Relaxed structures from a DFT study of Sn on Ga's site at the coherent twin boundary on (111) in GaP (F-43m); a rotation twin

They can include metastable forms, forms that only their symmetry keeps from distorting, and reference structures, such as a clean host or a free molecule. Many lattices were held, and may come from another functional. Learned potentials proposed many of the starting structures, and made any amorphous part.

A periodic cell with the fault and a point defect at one site (143 Ga, 144 P and 1 Sn atoms, charge +1), relaxed in r2SCAN:
288
Lattice="11.5961 -6.695 0 0 13.3901 0 0 0 37.8991" pbc="T T T"
P 5.798 -3.347 2.349
P 9.664 -3.347 2.348
P 0 0 2.349
P 3.865 0 2.348
P 7.731 0 2.348
P 1.933 3.348 2.348
P 5.798 3.348 2.349
P 9.664 3.348 2.348
P 0 6.695 2.349
P 3.865 6.695 2.348
P 7.731 6.695 2.348
P 1.933 10.043 2.348
Ga 7.731 -4.463 3.13
Ga 1.933 -1.116 3.131
Ga 5.798 -1.115 3.131
Ga 9.663 -1.116 3.131
Ga 0 2.232 3.131
Ga 3.865 2.232 3.131
Ga 7.731 2.232 3.131
Ga 1.933 5.579 3.131
Ga 5.798 5.58 3.131
Ga 9.663 5.579 3.131
Ga 0 8.927 3.13
Ga 3.865 8.927 3.131
P 7.73 -4.464 5.5
P 1.932 -1.116 5.502
P 5.798 -1.116 5.502
P 9.663 -1.116 5.502
P -0.001 2.232 5.502
P 3.865 2.232 5.502
P 7.731 2.232 5.502
P 1.932 5.579 5.502
P 5.798 5.579 5.502
P 9.663 5.579 5.502
P 0 8.927 5.5
P 3.865 8.926 5.501
Ga 9.662 -5.579 6.282
Ga 3.865 -2.232 6.282
Ga 7.731 -2.232 6.282
Ga 1.933 1.116 6.282
Ga 5.798 1.115 6.282
Ga 9.664 1.116 6.282
Ga -0.001 4.463 6.283
Ga 3.865 4.464 6.282
Ga 7.731 4.464 6.282
Ga 1.932 7.811 6.282
Ga 5.798 7.811 6.282
Ga 0 11.157 6.282
P 9.661 -5.579 8.653
P 7.731 -2.234 8.653
P 11.594 -2.232 8.654
P 1.931 1.115 8.654
P 5.799 1.115 8.654
P 9.665 1.116 8.653
P 3.865 4.464 8.654
P 7.732 4.464 8.654
P 1.931 7.812 8.653
P 5.799 7.812 8.653
P -0.001 11.156 8.653
P 3.865 11.157 8.654
Ga 5.798 -3.348 9.442
Ga 9.663 -3.348 9.442
Ga 3.865 -0.002 9.434
Ga 7.735 -0.003 9.433
Ga 1.931 3.348 9.434
Ga 5.8 3.348 9.434
Ga 9.664 3.347 9.442
Ga 0.001 6.695 9.442
Ga 3.865 6.7 9.434
Ga 7.73 6.695 9.442
Ga 11.592 6.692 9.434
Ga 1.932 10.042 9.442
P 5.799 -3.348 11.828
P 9.662 -3.349 11.828
P 3.865 -0.008 11.824
P 7.743 -0.007 11.819
P 9.664 3.347 11.828
P 1.926 3.351 11.824
P 5.804 3.351 11.824
P 0 6.695 11.828
P 3.865 6.708 11.819
P 7.73 6.695 11.828
P 11.584 6.688 11.819
P 1.932 10.042 11.828
Ga 9.659 -5.577 12.616
Ga 7.73 -2.236 12.616
Ga 11.588 -2.228 12.616
Ga 1.923 1.11 12.566
Ga 5.807 1.11 12.565
Ga 9.666 1.118 12.616
Ga 3.865 4.473 12.566
Ga 7.738 4.467 12.616
Ga 1.929 7.812 12.616
Ga 5.802 7.812 12.616
Ga 3.865 11.15 12.615
Ga 0 11.154 12.616
P 1.828 1.056 14.948
P 5.902 1.055 14.948
P 3.865 4.583 14.948
P 7.742 -2.241 14.986
P 11.59 -2.229 14.987
P 9.676 1.11 14.987
P 7.736 4.466 14.987
P 11.585 4.454 14.986
P 1.931 7.825 14.986
P 5.8 7.824 14.987
P 9.65 7.805 14.986
P 3.865 11.151 14.986
Ga 7.731 -4.464 15.79
Ga 11.546 -4.445 15.8
Ga 5.806 -1.169 15.8
Ga 9.659 -1.114 15.793
Sn 3.865 2.231 15.787
Ga 7.78 2.25 15.8
Ga 1.891 5.612 15.8
Ga 5.839 5.612 15.8
Ga 9.666 5.58 15.792
Ga 0 8.927 15.79
Ga 3.865 8.922 15.793
Ga 1.925 12.222 15.8
P 7.731 -4.464 18.155
P 11.588 -4.466 18.159
P 5.804 -1.122 18.159
P 9.663 -1.116 18.155
P 7.739 2.229 18.159
P 1.931 5.587 18.159
P 5.8 5.587 18.159
P 9.663 5.578 18.155
P 0 8.926 18.154
P 3.865 8.926 18.155
P 1.927 12.269 18.159
P 3.866 2.231 18.283
Ga 9.655 -3.345 18.957
Ga 3.865 -0.05 18.98
Ga 7.735 -0.003 18.957
Ga 11.589 0.004 18.957
Ga 1.89 3.372 18.979
Ga 5.841 3.372 18.98
Ga 9.671 3.35 18.956
Ga 3.865 6.7 18.957
Ga 7.738 6.699 18.956
Ga 11.591 6.691 18.957
Ga 1.932 10.034 18.956
Ga 5.799 10.033 18.957
P 9.661 -3.347 21.316
P 3.865 -0.007 21.331
P 7.732 -0.001 21.315
P 11.594 0.001 21.316
P 9.665 3.348 21.316
P 1.927 3.35 21.331
P 5.803 3.35 21.331
P 3.865 6.696 21.315
P 7.732 6.696 21.316
P 11.595 6.694 21.315
P 1.933 10.04 21.316
P 5.798 10.04 21.316
Ga 9.663 -5.578 22.11
Ga 7.729 -2.233 22.11
Ga 11.588 -2.228 22.117
Ga 1.928 1.113 22.113
Ga 5.803 1.113 22.113
Ga 9.663 1.117 22.11
Ga 3.865 4.468 22.113
Ga 7.739 4.468 22.117
Ga 1.931 7.81 22.11
Ga 5.799 7.809 22.11
Ga 3.865 11.149 22.117
Ga 0.001 11.157 22.11
P 9.663 -5.579 24.47
P 7.73 -2.232 24.47
P 11.593 -2.23 24.474
P 1.932 1.115 24.472
P 5.798 1.115 24.471
P 9.663 1.116 24.469
P 3.865 4.464 24.472
P 7.733 4.465 24.474
P 1.932 7.81 24.47
P 5.798 7.81 24.47
P 0 11.158 24.47
P 3.865 11.155 24.474
Ga 7.731 -4.464 25.261
Ga 11.595 -4.463 25.262
Ga 5.798 -1.117 25.262
Ga 9.66 -1.115 25.263
Ga 3.865 2.231 25.261
Ga 7.731 2.232 25.262
Ga 1.932 5.579 25.262
Ga 5.798 5.58 25.262
Ga 9.665 5.58 25.263
Ga 0 8.927 25.261
Ga 3.865 8.923 25.263
Ga 1.933 12.273 25.262
P 7.73 -4.464 27.621
P 11.595 -4.464 27.621
P 5.797 -1.117 27.621
P 9.662 -1.116 27.622
P 3.864 2.231 27.62
P 7.73 2.231 27.621
P 1.931 5.579 27.621
P 5.797 5.579 27.621
P 9.664 5.579 27.622
P -0.001 8.926 27.621
P 3.864 8.925 27.622
P 1.932 12.273 27.621
Ga 9.662 -3.347 28.416
Ga 0 0 28.417
Ga 3.864 -0.001 28.415
Ga 7.729 0 28.417
Ga 11.595 0 28.416
Ga 1.931 3.347 28.415
Ga 5.797 3.347 28.415
Ga 9.663 3.347 28.416
Ga 3.864 6.693 28.417
Ga 7.73 6.695 28.416
Ga 1.932 10.042 28.416
Ga 5.797 10.041 28.416
P 5.798 -3.348 30.79
P 9.664 -3.347 30.79
P 0.001 0 30.791
P 3.866 0 30.79
P 7.731 0 30.791
P 1.933 3.348 30.79
P 5.798 3.348 30.79
P 9.664 3.348 30.79
P 0 6.695 30.791
P 3.866 6.695 30.791
P 7.731 6.695 30.79
P 1.933 10.042 30.79
Ga 7.731 -4.463 31.58
Ga 1.934 -1.116 31.58
Ga 5.798 -1.116 31.58
Ga 9.664 -1.115 31.58
Ga 0 2.232 31.58
Ga 3.866 2.232 31.579
Ga 7.731 2.232 31.58
Ga 1.933 5.579 31.58
Ga 5.799 5.579 31.58
Ga 9.664 5.58 31.58
Ga 0.001 8.927 31.58
Ga 3.866 8.927 31.58
P 7.731 -4.463 33.943
P 1.933 -1.115 33.943
P 5.799 -1.116 33.943
P 9.664 -1.115 33.943
P 0.001 2.232 33.943
P 3.866 2.232 33.942
P 7.731 2.232 33.943
P 1.933 5.579 33.943
P 5.799 5.579 33.943
P 9.664 5.58 33.943
P 0.001 8.927 33.943
P 3.866 8.927 33.943
Ga 9.664 -5.579 34.729
Ga 3.866 -2.231 34.728
Ga 7.732 -2.231 34.729
Ga 1.934 1.116 34.728
Ga 5.799 1.116 34.728
Ga 9.664 1.116 34.729
Ga 0.001 4.464 34.729
Ga 3.866 4.464 34.728
Ga 7.732 4.464 34.729
Ga 1.934 7.811 34.728
Ga 5.799 7.811 34.728
Ga 0.001 11.159 34.728
P 9.664 -5.579 37.095
P 3.866 -2.231 37.095
P 7.731 -2.231 37.095
P 1.933 1.116 37.095
P 5.799 1.116 37.095
P 9.664 1.116 37.095
P 0.001 4.463 37.095
P 3.866 4.463 37.095
P 7.731 4.464 37.095
P 1.933 7.811 37.095
P 5.799 7.811 37.095
P 0.001 11.159 37.095
Ga 5.799 -3.347 37.88
Ga 9.664 -3.347 37.879
Ga 0.001 0 37.88
Ga 3.866 0 37.879
Ga 7.731 0 37.879
Ga 1.933 3.348 37.879
Ga 5.799 3.348 37.88
Ga 9.664 3.348 37.879
Ga 0.001 6.695 37.88
Ga 3.866 6.695 37.879
Ga 7.731 6.695 37.879
Ga 1.933 10.043 37.879

A periodic cell with the fault and a point defect at one site (143 Ga, 144 P and 1 Sn atoms, charge +1), relaxed in r2SCAN:
288
Lattice="11.5961 -6.695 0 0 13.3901 0 0 0 37.8991" pbc="T T T"
P 9.651 -3.342 2.347
P 3.866 -0.119 2.309
P 7.737 -0.003 2.347
P 11.586 0.009 2.348
P 1.83 3.407 2.309
P 5.903 3.408 2.309
P 9.677 3.353 2.347
P 3.866 6.702 2.348
P 7.743 6.704 2.347
P 11.591 6.692 2.347
P 1.932 10.029 2.347
P 5.801 10.029 2.347
Sn 3.867 2.232 3.148
Ga 7.732 -4.463 3.152
Ga 11.548 -4.482 3.161
Ga 5.839 -1.149 3.161
Ga 9.668 -1.117 3.154
Ga 7.781 2.213 3.162
Ga 1.925 5.631 3.161
Ga 5.808 5.631 3.162
Ga 9.661 5.577 3.154
Ga 0.001 8.927 3.152
Ga 3.866 8.931 3.154
Ga 1.893 12.241 3.161
P 7.733 -4.464 5.516
P 11.59 -4.462 5.52
P 5.802 -1.125 5.52
P 9.666 -1.117 5.516
P 7.74 2.233 5.52
P 1.929 5.584 5.52
P 5.806 5.584 5.521
P 9.666 5.579 5.516
P 0.002 8.926 5.516
P 3.868 8.926 5.516
P 1.933 12.265 5.52
P 3.867 2.231 5.643
Ga 7.74 -2.237 6.318
Ga 11.593 -2.23 6.318
Ga 1.892 1.09 6.341
Ga 5.842 1.09 6.34
Ga 9.673 1.112 6.318
Ga 3.867 4.512 6.34
Ga 7.738 4.466 6.318
Ga 11.591 4.457 6.318
Ga 1.935 7.819 6.318
Ga 5.801 7.818 6.318
Ga 9.658 7.807 6.318
Ga 3.867 11.152 6.318
P 7.734 -2.234 8.676
P 1.929 1.111 8.691
P 5.805 1.112 8.691
P 9.667 1.114 8.676
P 0 4.463 8.676
P 3.867 4.468 8.69
P 7.734 4.463 8.676
P 1.935 7.811 8.676
P 5.8 7.811 8.676
P 9.664 7.809 8.676
P 0.001 11.155 8.676
P 3.867 11.155 8.675
Ga 9.665 -3.35 9.476
Ga 5.802 -3.349 9.476
Ga 3.868 -0.007 9.478
Ga 7.741 -0.006 9.482
Ga 1.93 3.349 9.478
Ga 5.805 3.35 9.478
Ga 9.666 3.345 9.476
Ga 0.003 6.695 9.476
Ga 3.868 6.703 9.482
Ga 7.732 6.695 9.476
Ga 11.59 6.689 9.482
Ga 1.934 10.042 9.476
P 9.666 -3.35 11.847
P 5.801 -3.349 11.847
P 3.867 -0.002 11.848
P 1.934 3.345 11.848
P 5.8 3.345 11.848
P 9.665 3.344 11.847
P 0.003 6.693 11.847
P 7.732 6.693 11.847
P 1.935 10.041 11.847
P 7.735 -0.003 11.851
P 3.868 6.695 11.851
P 0 13.386 11.851
Ga 7.734 -2.235 12.642
Ga 1.934 1.113 12.641
Ga 5.801 1.113 12.641
Ga 9.667 1.113 12.642
Ga 0.001 4.461 12.641
Ga 3.867 4.462 12.641
Ga 7.733 4.461 12.641
Ga 1.934 7.81 12.642
Ga 5.801 7.81 12.642
Ga 9.663 7.809 12.642
Ga 0.001 11.154 12.642
Ga 3.867 11.156 12.641
P 9.664 -5.581 15.001
P 3.867 -2.233 15
P 7.732 -2.234 15.001
P 1.934 1.114 15
P 5.799 1.114 15
P 9.665 1.114 15.001
P 0.001 4.462 15.001
P 3.867 4.462 15
P 7.732 4.462 15
P 1.934 7.809 15.001
P 5.8 7.81 15.001
P 0.001 11.156 15.001
Ga 7.732 -4.465 15.791
Ga 1.934 -1.118 15.789
Ga 5.799 -1.117 15.79
Ga 9.665 -1.118 15.79
Ga 0.001 2.23 15.79
Ga 3.866 2.23 15.79
Ga 7.732 2.23 15.789
Ga 1.934 5.577 15.79
Ga 5.799 5.578 15.789
Ga 9.664 5.577 15.79
Ga 0.001 8.925 15.791
Ga 3.867 8.925 15.79
P 7.731 -4.464 18.153
P 1.933 -1.117 18.152
P 5.798 -1.117 18.152
P 9.664 -1.117 18.152
P 0 2.231 18.152
P 3.866 2.231 18.152
P 7.731 2.231 18.152
P 1.933 5.578 18.152
P 5.798 5.578 18.152
P 9.664 5.578 18.152
P 0 8.925 18.153
P 3.866 8.926 18.152
Ga 5.798 -3.349 18.941
Ga 9.664 -3.349 18.94
Ga 0 -0.001 18.94
Ga 3.865 -0.001 18.939
Ga 7.731 -0.001 18.94
Ga 1.933 3.346 18.94
Ga 5.798 3.346 18.94
Ga 9.664 3.346 18.94
Ga 0 6.694 18.941
Ga 3.866 6.694 18.94
Ga 7.731 6.694 18.94
Ga 1.933 10.041 18.94
P 5.797 -3.348 21.305
P 9.662 -3.348 21.305
P -0.001 0 21.305
P 3.864 -0.001 21.304
P 7.73 0 21.304
P 1.931 3.347 21.304
P 5.797 3.347 21.305
P 9.663 3.347 21.305
P -0.001 6.695 21.305
P 3.864 6.694 21.304
P 7.73 6.695 21.304
P 1.932 10.042 21.305
Ga 9.662 -5.579 22.091
Ga 3.864 -2.232 22.091
Ga 7.73 -2.232 22.091
Ga 11.595 -2.232 22.091
Ga 1.932 1.116 22.09
Ga 5.797 1.115 22.09
Ga 9.662 1.116 22.091
Ga 3.864 4.463 22.09
Ga 7.73 4.463 22.091
Ga 1.932 7.81 22.091
Ga 5.797 7.81 22.091
Ga -0.001 11.158 22.091
P 9.661 -5.579 24.457
P 3.863 -2.232 24.457
P 7.729 -2.231 24.457
P 11.594 -2.231 24.457
P 1.931 1.116 24.457
P 5.796 1.116 24.457
P 9.661 1.116 24.457
P 3.863 4.464 24.457
P 7.729 4.464 24.457
P 11.594 4.464 24.457
P 1.931 7.811 24.457
P 5.796 7.811 24.457
Ga 7.729 -4.463 25.241
Ga 11.594 -4.463 25.241
Ga 1.931 -1.116 25.241
Ga 5.796 -1.115 25.241
Ga 9.661 -1.116 25.241
Ga 3.863 2.232 25.241
Ga 7.729 2.232 25.241
Ga 11.594 2.232 25.241
Ga 1.931 5.579 25.241
Ga 5.796 5.579 25.241
Ga 9.661 5.579 25.241
Ga 3.863 8.927 25.241
P 7.728 -4.462 27.609
P 11.594 -4.462 27.608
P 1.93 -1.115 27.608
P 5.796 -1.115 27.608
P 9.661 -1.115 27.609
P 3.863 2.233 27.608
P 7.729 2.233 27.608
P 11.594 2.233 27.609
P 1.93 5.58 27.608
P 5.796 5.581 27.608
P 9.661 5.58 27.608
P 3.863 8.927 27.609
Ga 11.594 -6.694 28.395
Ga 5.796 -3.347 28.396
Ga 9.661 -3.347 28.397
Ga 3.863 0.001 28.396
Ga 7.728 0.001 28.396
Ga 11.593 0.001 28.396
Ga 1.93 3.349 28.396
Ga 5.796 3.348 28.395
Ga 9.661 3.349 28.397
Ga 3.863 6.696 28.396
Ga 7.728 6.696 28.397
Ga 1.93 10.044 28.397
P 11.595 -6.693 30.777
P 5.796 -3.347 30.779
P 9.661 -3.346 30.779
P 3.863 0.001 30.778
P 7.728 0.002 30.778
P 11.593 0.002 30.779
P 1.93 3.349 30.779
P 5.796 3.349 30.778
P 9.662 3.349 30.779
P 3.863 6.696 30.778
P 7.729 6.697 30.779
P 1.93 10.044 30.779
Ga 7.729 -4.462 31.563
Ga 11.594 -4.462 31.561
Ga 1.931 -1.114 31.561
Ga 5.796 -1.114 31.56
Ga 9.66 -1.114 31.561
Ga 3.863 2.233 31.56
Ga 7.729 2.233 31.561
Ga 11.594 2.233 31.563
Ga 1.93 5.581 31.561
Ga 5.797 5.581 31.561
Ga 9.663 5.582 31.56
Ga 3.863 8.927 31.56
P 7.729 -4.462 33.934
P 11.593 -4.461 33.932
P 1.931 -1.116 33.931
P 5.797 -1.116 33.931
P 9.659 -1.112 33.931
P 3.864 2.233 33.931
P 7.731 2.234 33.932
P 11.595 2.233 33.934
P 1.93 5.582 33.932
P 5.798 5.582 33.932
P 9.665 5.583 33.93
P 3.864 8.924 33.931
Ga 9.661 -5.577 34.714
Ga 7.729 -2.231 34.714
Ga 11.591 -2.228 34.706
Ga 1.93 1.117 34.706
Ga 5.798 1.116 34.706
Ga 9.662 1.118 34.715
Ga 3.864 4.466 34.706
Ga 7.734 4.467 34.706
Ga 11.595 4.464 34.714
Ga 1.931 7.813 34.714
Ga 5.797 7.812 34.714
Ga 3.864 11.155 34.706
P 9.663 -5.578 37.088
P 7.731 -2.231 37.088
P 11.584 -2.223 37.079
P 1.926 1.113 37.084
P 5.804 1.113 37.083
P 9.663 1.117 37.088
P 3.865 4.472 37.083
P 7.743 4.471 37.079
P 1.932 7.812 37.088
P 5.799 7.812 37.088
P 3.865 11.145 37.079
P 0 11.158 37.088
Ga 3.865 -0.01 37.823
Ga 1.923 3.354 37.823
Ga 5.807 3.354 37.823
Ga 5.802 -3.348 37.875
Ga 9.66 -3.349 37.874
Ga 7.738 -0.003 37.874
Ga 9.667 3.346 37.875
Ga 0.001 6.701 37.875
Ga 3.865 6.704 37.874
Ga 7.73 6.7 37.875
Ga 11.589 6.692 37.874
Ga 1.929 10.042 37.874

A periodic cell with the fault and a point defect at one site (143 Ga, 144 P and 1 Sn atoms, charge +1), relaxed in r2SCAN:
288
Lattice="11.5961 -6.695 0 0 13.3901 0 0 0 37.8991" pbc="T T T"
Ga 5.802 -3.35 -0.001
Ga 9.655 -3.295 0.005
Ga 3.915 -0.019 0.005
Ga 7.73 0 -0.003
Ga 5.795 3.345 -0.002
Ga 9.623 3.314 0.006
Ga 1.941 3.4 0.005
Ga 0 6.699 -0.002
Ga 3.865 6.695 -0.003
Ga 7.681 6.676 0.005
Ga 1.974 10.009 0.005
P 9.657 -3.344 2.364
P 3.873 0.001 2.364
P 7.731 -0.002 2.36
P 5.798 3.345 2.36
P 9.662 3.338 2.364
P 1.938 3.351 2.364
P 0 6.694 2.36
P 3.866 6.693 2.36
P 7.723 6.696 2.364
P 1.935 10.033 2.364
P 5.798 10.041 2.361
P 0 -0.001 2.488
Ga 5.805 -1.121 3.162
Ga 9.663 -1.109 3.162
Ga 3.87 2.233 3.162
Ga 7.724 2.225 3.162
Ga 0 2.28 3.184
Ga 1.934 5.586 3.162
Ga 5.791 5.574 3.162
Ga 9.621 5.553 3.185
Ga 0 8.92 3.163
Ga 3.873 8.92 3.162
Ga 7.726 8.928 3.162
Ga 1.975 12.248 3.185
P 5.8 -1.119 5.521
P 9.664 -1.116 5.521
P 0 2.235 5.536
P 3.867 2.23 5.52
P 7.729 2.228 5.521
P 1.933 5.579 5.521
P 5.797 5.576 5.521
P 9.659 5.574 5.536
P 0.001 8.923 5.521
P 3.868 8.923 5.521
P 7.73 8.925 5.52
P 1.938 12.269 5.536
Ga 7.733 -2.233 6.315
Ga 1.938 1.117 6.318
Ga 5.798 1.112 6.315
Ga 9.662 1.115 6.316
Ga 0.001 4.471 6.322
Ga 3.864 4.462 6.315
Ga 7.724 4.456 6.322
Ga 1.935 7.81 6.315
Ga 5.799 7.807 6.315
Ga 9.659 7.812 6.318
Ga 0 11.15 6.318
Ga 3.873 11.152 6.322
P 9.663 -5.58 8.676
P 3.868 -2.234 8.678
P 7.731 -2.232 8.674
P 1.934 1.115 8.676
P 5.798 1.114 8.674
P 9.663 1.115 8.674
P 0 4.465 8.678
P 3.865 4.463 8.674
P 7.729 4.461 8.678
P 1.933 7.811 8.674
P 5.798 7.81 8.674
P 0 11.157 8.676
Ga 5.801 -3.35 9.473
Ga 9.664 -3.347 9.472
Ga 0 0 9.47
Ga 3.867 -0.001 9.472
Ga 7.731 -0.001 9.471
Ga 1.933 3.348 9.472
Ga 5.796 3.346 9.473
Ga 9.663 3.346 9.472
Ga 0 6.698 9.473
Ga 3.866 6.695 9.471
Ga 7.73 6.694 9.472
Ga 1.934 10.041 9.472
P 5.8 -3.349 11.845
P 9.664 -3.348 11.844
P 0 -0.001 11.843
P 3.866 -0.002 11.844
P 7.731 -0.001 11.844
P 1.933 3.347 11.844
P 5.797 3.346 11.845
P 9.663 3.347 11.844
P 0 6.695 11.845
P 3.866 6.694 11.844
P 7.731 6.693 11.844
P 1.933 10.042 11.844
Ga 9.664 -5.58 12.635
Ga 3.866 -2.233 12.635
Ga 7.732 -2.233 12.636
Ga 1.933 1.115 12.635
Ga 5.798 1.114 12.636
Ga 9.663 1.115 12.636
Ga 0 4.463 12.635
Ga 3.865 4.462 12.636
Ga 7.73 4.462 12.635
Ga 1.934 7.81 12.636
Ga 5.799 7.809 12.636
Ga 0 11.157 12.635
P 9.664 -5.579 14.996
P 3.866 -2.232 14.997
P 7.731 -2.232 14.997
P 1.933 1.116 14.996
P 5.798 1.116 14.997
P 9.664 1.116 14.997
P 0 4.464 14.997
P 3.866 4.463 14.997
P 7.731 4.463 14.997
P 1.933 7.811 14.997
P 5.799 7.811 14.997
P 0 11.159 14.996
Ga 7.732 -4.464 15.784
Ga 1.933 -1.116 15.784
Ga 5.799 -1.116 15.785
Ga 9.664 -1.116 15.785
Ga 0 2.232 15.784
Ga 3.865 2.231 15.784
Ga 7.731 2.231 15.784
Ga 1.933 5.579 15.785
Ga 5.798 5.579 15.784
Ga 9.663 5.579 15.783
Ga 0 8.927 15.784
Ga 3.866 8.926 15.785
P 7.731 -4.462 18.149
P 1.933 -1.115 18.148
P 5.798 -1.115 18.149
P 9.664 -1.115 18.149
P 0 2.233 18.148
P 3.866 2.233 18.149
P 7.731 2.233 18.149
P 1.933 5.58 18.149
P 5.798 5.58 18.149
P 9.664 5.58 18.148
P 0 8.928 18.149
P 3.866 8.928 18.149
Ga 5.798 -3.347 18.936
Ga 9.664 -3.347 18.935
Ga 0 0.001 18.934
Ga 3.865 0.001 18.935
Ga 7.731 0.001 18.935
Ga 1.933 3.348 18.935
Ga 5.798 3.348 18.935
Ga 9.664 3.348 18.935
Ga 0 6.696 18.935
Ga 3.866 6.696 18.935
Ga 7.731 6.696 18.935
Ga 1.933 10.043 18.935
P 5.798 -3.346 21.302
P 9.664 -3.346 21.302
P 0 0.001 21.301
P 3.866 0.001 21.301
P 7.731 0.001 21.302
P 1.933 3.349 21.301
P 5.798 3.349 21.302
P 9.664 3.349 21.301
P 0 6.696 21.302
P 3.866 6.696 21.302
P 7.731 6.696 21.301
P 1.933 10.044 21.301
Ga 9.663 -5.578 22.086
Ga 3.865 -2.23 22.086
Ga 7.731 -2.231 22.086
Ga 1.933 1.117 22.086
Ga 5.798 1.117 22.086
Ga 9.663 1.117 22.086
Ga 0 4.464 22.086
Ga 3.865 4.464 22.086
Ga 7.731 4.465 22.086
Ga 1.933 7.812 22.086
Ga 5.798 7.812 22.086
Ga 0 11.159 22.085
P 9.664 -5.578 24.454
P 3.866 -2.23 24.455
P 7.731 -2.23 24.455
P 1.933 1.118 24.454
P 5.799 1.118 24.455
P 9.664 1.117 24.454
P 0 4.465 24.455
P 3.866 4.465 24.454
P 7.731 4.465 24.454
P 1.933 7.812 24.454
P 5.798 7.813 24.455
P 0 11.16 24.454
Ga 7.731 -4.462 25.237
Ga 1.933 -1.114 25.236
Ga 5.798 -1.114 25.237
Ga 9.663 -1.115 25.237
Ga 0 2.233 25.236
Ga 3.865 2.233 25.237
Ga 7.732 2.233 25.237
Ga 1.934 5.58 25.237
Ga 5.798 5.581 25.236
Ga 9.664 5.58 25.236
Ga 0 8.928 25.236
Ga 3.865 8.928 25.237
P 7.73 -4.461 27.607
P 1.933 -1.114 27.606
P 5.799 -1.113 27.606
P 9.663 -1.114 27.606
P 0 2.234 27.606
P 3.866 2.234 27.606
P 7.732 2.233 27.606
P 1.934 5.581 27.606
P 5.798 5.582 27.606
P 9.664 5.581 27.606
P 0.001 8.928 27.606
P 3.865 8.928 27.606
Ga 5.797 -3.345 28.391
Ga 9.663 -3.345 28.392
Ga 0 0.002 28.391
Ga 3.866 0.002 28.392
Ga 7.731 0.002 28.394
Ga 1.933 3.35 28.392
Ga 9.664 3.349 28.392
Ga 5.8 3.35 28.391
Ga 0 6.696 28.391
Ga 3.866 6.697 28.394
Ga 7.731 6.697 28.392
Ga 1.933 10.044 28.392
P 5.795 -3.344 30.775
P 9.662 -3.344 30.777
P 0 0.002 30.776
P 3.867 0.003 30.777
P 7.731 0.002 30.779
P 9.664 3.348 30.776
P 1.934 3.35 30.776
P 5.802 3.351 30.775
P 0 6.693 30.775
P 3.866 6.697 30.779
P 7.73 6.697 30.777
P 1.934 10.043 30.776
Ga 7.727 -4.459 31.553
Ga 1.934 -1.115 31.553
Ga 5.799 -1.113 31.561
Ga 9.663 -1.114 31.561
Ga 0 2.236 31.553
Ga 3.87 2.236 31.553
Ga 7.731 2.233 31.561
Ga 1.934 5.581 31.561
Ga 5.798 5.582 31.561
Ga 9.663 5.58 31.553
Ga 0.001 8.924 31.553
Ga 3.866 8.928 31.561
P 7.718 -4.455 33.924
P 1.939 -1.118 33.928
P 5.798 -1.114 33.933
P 9.663 -1.115 33.933
P 0 2.24 33.929
P 3.877 2.24 33.924
P 7.731 2.232 33.933
P 1.933 5.58 33.933
P 5.798 5.58 33.933
P 9.657 5.577 33.929
P 0 8.913 33.925
P 3.865 8.927 33.933
Ga 9.654 -5.572 34.669
Ga 3.872 -2.235 34.719
Ga 7.731 -2.226 34.719
Ga 1.942 1.122 34.668
Ga 5.802 1.114 34.719
Ga 9.659 1.115 34.719
Ga 0 4.473 34.718
Ga 3.865 4.469 34.719
Ga 7.724 4.46 34.719
Ga 1.937 7.81 34.719
Ga 5.795 7.809 34.719
Ga 0.001 11.149 34.668
P 9.56 -5.52 37.053
P 3.871 -2.236 37.091
P 7.72 -2.223 37.091
P 5.81 1.121 37.091
P 9.661 1.101 37.091
P 2.036 1.176 37.052
P 0 4.47 37.091
P 3.877 4.472 37.091
P 7.725 4.46 37.091
P 1.935 7.797 37.091
P 5.785 7.816 37.091
P 0 11.038 37.052
Sn 0 -0.001 37.892
